Relaxed structures from a DFT study of these cases:
- As in place of one Si atom in the top plane of the Si-terminated C54-TiSi2(111) surface; axes a < b < c
- As in place of one Si atom 0.6 Å below the Si-terminated C54-TiSi2(111) surface; axes a < b < c
- As in place of one Si atom 3.1 Å below the Si-terminated C54-TiSi2(111) surface; axes a < b < c
- As in place of one Si atom 4.4 Å below the Si-terminated C54-TiSi2(111) surface; axes a < b < c

They can include metastable forms, forms that only their symmetry keeps from distorting, and reference structures, such as a clean host or a free molecule. Many lattices were held, and may come from another functional. Learned potentials proposed many of the starting structures, and made any amorphous part.

A slab (1 As, 35 Si and 18 Ti atoms), relaxed in rev-vdW-DF2 with the first 15 atoms held:
54
Lattice="7.6399 0 0 -3.5942 8.9087 0 0 0 24.4" pbc="T T F"
Si 1.923 2.756 5.5
Si -1.822 5.725 5.5
Si 2.073 8.695 5.5
Si 4.988 2.775 6.434
Si 1.243 5.744 6.434
Si -2.502 8.714 6.434
Ti 3.425 0.784 6.756
Ti -0.319 3.754 6.756
Ti 3.576 6.724 6.756
Ti 6.49 0.804 7.689
Ti 2.746 3.773 7.689
Ti -0.999 6.743 7.689
Si 1.183 1.783 8.011
Si 5.079 4.752 8.011
Si 1.334 7.722 8.011
Si 4.259 1.822 8.93
Si 0.512 4.801 8.929
Si 4.411 7.767 8.929
Si -1.103 2.859 9.212
Si 2.79 5.831 9.215
Si -0.953 8.794 9.21
Si 1.942 2.856 10.14
Si -1.802 5.834 10.147
Si 2.101 8.794 10.142
Ti 0.396 0.861 10.51
Ti 4.283 3.83 10.505
Ti 0.538 6.806 10.513
Ti 3.439 0.911 11.398
Ti -0.313 3.881 11.421
Ti 3.588 6.844 11.431
Si 5.782 1.84 11.714
Si 2.033 4.808 11.72
Si -1.702 7.796 11.734
Si 1.235 1.917 12.7
Si 5.134 4.874 12.704
Si 1.385 7.864 12.706
Si 3.509 2.94 12.958
Si -0.238 5.912 13.001
Si 3.676 8.868 12.987
Si -1.041 2.947 13.743
Si 2.821 5.912 13.754
Si -0.875 8.891 13.83
Ti 5.039 0.984 14.323
Ti -2.493 6.892 14.332
Ti 1.264 3.935 14.366
Ti 4.354 3.954 15.137
Ti 0.482 0.957 15.171
Ti 0.566 6.972 15.172
Si 2.814 1.985 15.366
Si -0.974 5.027 15.483
Si 2.9 7.994 15.471
Si 6.497 2.685 16.096
Si 2.728 5.665 16.109
As -1.212 8.431 16.311

A slab (1 As, 35 Si and 18 Ti atoms), relaxed in rev-vdW-DF2 with the first 15 atoms held:
54
Lattice="7.6399 0 0 -3.5942 8.9087 0 0 0 24.4" pbc="T T F"
Si 1.923 2.756 5.5
Si -1.822 5.725 5.5
Si 2.073 8.695 5.5
Si 4.988 2.775 6.434
Si 1.243 5.744 6.434
Si -2.502 8.714 6.434
Ti 3.425 0.784 6.756
Ti -0.319 3.754 6.756
Ti 3.576 6.724 6.756
Ti 6.49 0.804 7.689
Ti 2.746 3.773 7.689
Ti -0.999 6.743 7.689
Si 1.183 1.783 8.011
Si 5.079 4.752 8.011
Si 1.334 7.722 8.011
Si 4.26 1.831 8.926
Si 0.515 4.799 8.928
Si 4.41 7.77 8.928
Si -1.102 2.858 9.213
Si 2.792 5.83 9.215
Si -0.952 8.798 9.212
Si 1.949 2.851 10.138
Si -1.798 5.827 10.139
Si 2.099 8.793 10.141
Ti 0.391 0.867 10.509
Ti 4.284 3.836 10.504
Ti 0.54 6.805 10.511
Ti 3.437 0.905 11.419
Ti -0.316 3.882 11.419
Ti 3.588 6.847 11.433
Si 5.777 1.843 11.706
Si 2.029 4.808 11.707
Si -1.712 7.783 11.72
Si 1.245 1.93 12.693
Si 5.145 4.894 12.704
Si 1.397 7.855 12.705
Si 3.52 2.929 12.989
Si -0.226 5.905 13.006
Si 3.673 8.906 12.982
Si -1.055 2.93 13.741
Si 2.835 5.882 13.716
Si -0.896 8.88 13.745
Ti 5.018 0.963 14.34
Ti 1.266 3.944 14.367
Ti -2.502 6.925 14.359
Ti 4.417 3.992 15.119
Ti 0.688 6.993 15.143
Ti 0.495 1.032 15.155
Si 2.818 2.129 15.488
Si -0.942 5.151 15.494
As 2.918 8.188 15.833
Si -1.051 2.82 16.105
Si 2.822 5.7 16.065
Si -0.949 8.702 16.1

A slab (1 As, 35 Si and 18 Ti atoms), relaxed in rev-vdW-DF2 with the first 15 atoms held:
54
Lattice="7.6399 0 0 -3.5942 8.9087 0 0 0 24.4" pbc="T T F"
Si 1.923 2.756 5.5
Si -1.822 5.725 5.5
Si 2.073 8.695 5.5
Si 4.988 2.775 6.434
Si 1.243 5.744 6.434
Si -2.502 8.714 6.434
Ti 3.425 0.784 6.756
Ti -0.319 3.754 6.756
Ti 3.576 6.724 6.756
Ti 6.49 0.804 7.689
Ti 2.746 3.773 7.689
Ti -0.999 6.743 7.689
Si 1.183 1.783 8.011
Si 5.079 4.752 8.011
Si 1.334 7.722 8.011
Si 4.262 1.831 8.927
Si 0.518 4.798 8.925
Si 4.41 7.772 8.931
Si -1.102 2.862 9.207
Si 2.794 5.833 9.216
Si -0.952 8.801 9.212
Si 1.945 2.857 10.133
Si -1.792 5.816 10.132
Si 2.085 8.806 10.131
Ti 0.39 0.861 10.521
Ti 4.28 3.84 10.506
Ti 0.545 6.795 10.507
Ti 3.435 0.91 11.426
Ti -0.312 3.873 11.421
Ti 3.589 6.854 11.438
Si 5.755 1.881 11.698
Si 2.034 4.808 11.72
Si -1.658 7.75 11.703
Si 1.287 1.973 12.685
Si 5.121 4.89 12.706
Si 1.313 7.814 12.722
Si 3.536 2.934 13.002
Si -0.247 5.868 13.017
As 3.644 8.875 13.002
Si -1.072 2.977 13.76
Si 2.822 5.901 13.77
Si -0.907 8.897 13.765
Ti 5.017 0.96 14.348
Ti -2.485 6.908 14.347
Ti 1.269 3.931 14.377
Ti 0.476 1.011 15.134
Ti 4.378 3.979 15.152
Ti 0.627 6.96 15.151
Si 2.796 2.084 15.504
Si -0.957 5.07 15.516
Si 2.917 8.047 15.651
Si 6.521 2.72 16.119
Si 2.779 5.694 16.123
Si -0.999 8.652 16.122

A slab (1 As, 35 Si and 18 Ti atoms), relaxed in rev-vdW-DF2 with the first 15 atoms held:
54
Lattice="7.6399 0 0 -3.5942 8.9087 0 0 0 24.4" pbc="T T F"
Si 1.923 2.756 5.5
Si -1.822 5.725 5.5
Si 2.073 8.695 5.5
Si 4.988 2.775 6.434
Si 1.243 5.744 6.434
Si -2.502 8.714 6.434
Ti 3.425 0.784 6.756
Ti -0.319 3.754 6.756
Ti 3.576 6.724 6.756
Ti 6.49 0.804 7.689
Ti 2.746 3.773 7.689
Ti -0.999 6.743 7.689
Si 1.183 1.783 8.011
Si 5.079 4.752 8.011
Si 1.334 7.722 8.011
Si 4.277 1.83 8.929
Si 0.516 4.801 8.915
Si 4.426 7.781 8.923
Si -1.095 2.865 9.22
Si 2.805 5.864 9.16
Si -0.94 8.796 9.217
Si 1.967 2.805 10.097
Si 2.096 8.794 10.149
Si -1.798 5.827 10.151
Ti 0.39 0.861 10.519
Ti 4.28 3.835 10.521
Ti 0.551 6.789 10.524
Ti 3.437 0.915 11.426
Ti -0.301 3.891 11.438
Ti 3.58 6.846 11.425
Si 5.79 1.842 11.729
As 2.047 4.807 11.745
Si -1.709 7.788 11.726
Si 1.249 1.884 12.731
Si 5.135 4.872 12.735
Si 1.39 7.863 12.725
Si 3.546 2.884 13.047
Si -0.293 5.941 13.026
Si 3.66 8.878 13.008
Si -1.041 2.951 13.766
Si 2.859 5.988 13.845
Si -0.889 8.899 13.766
Ti 1.287 3.948 14.344
Ti 5.037 0.968 14.384
Ti -2.447 6.92 14.378
Ti 0.495 1.025 15.158
Ti 4.38 4.009 15.161
Ti 0.648 6.965 15.158
Si 2.805 2.118 15.537
Si -0.93 5.074 15.528
Si 2.971 8.028 15.529
Si 6.517 2.736 16.124
Si -0.95 8.685 16.125
Si 2.754 5.679 16.19
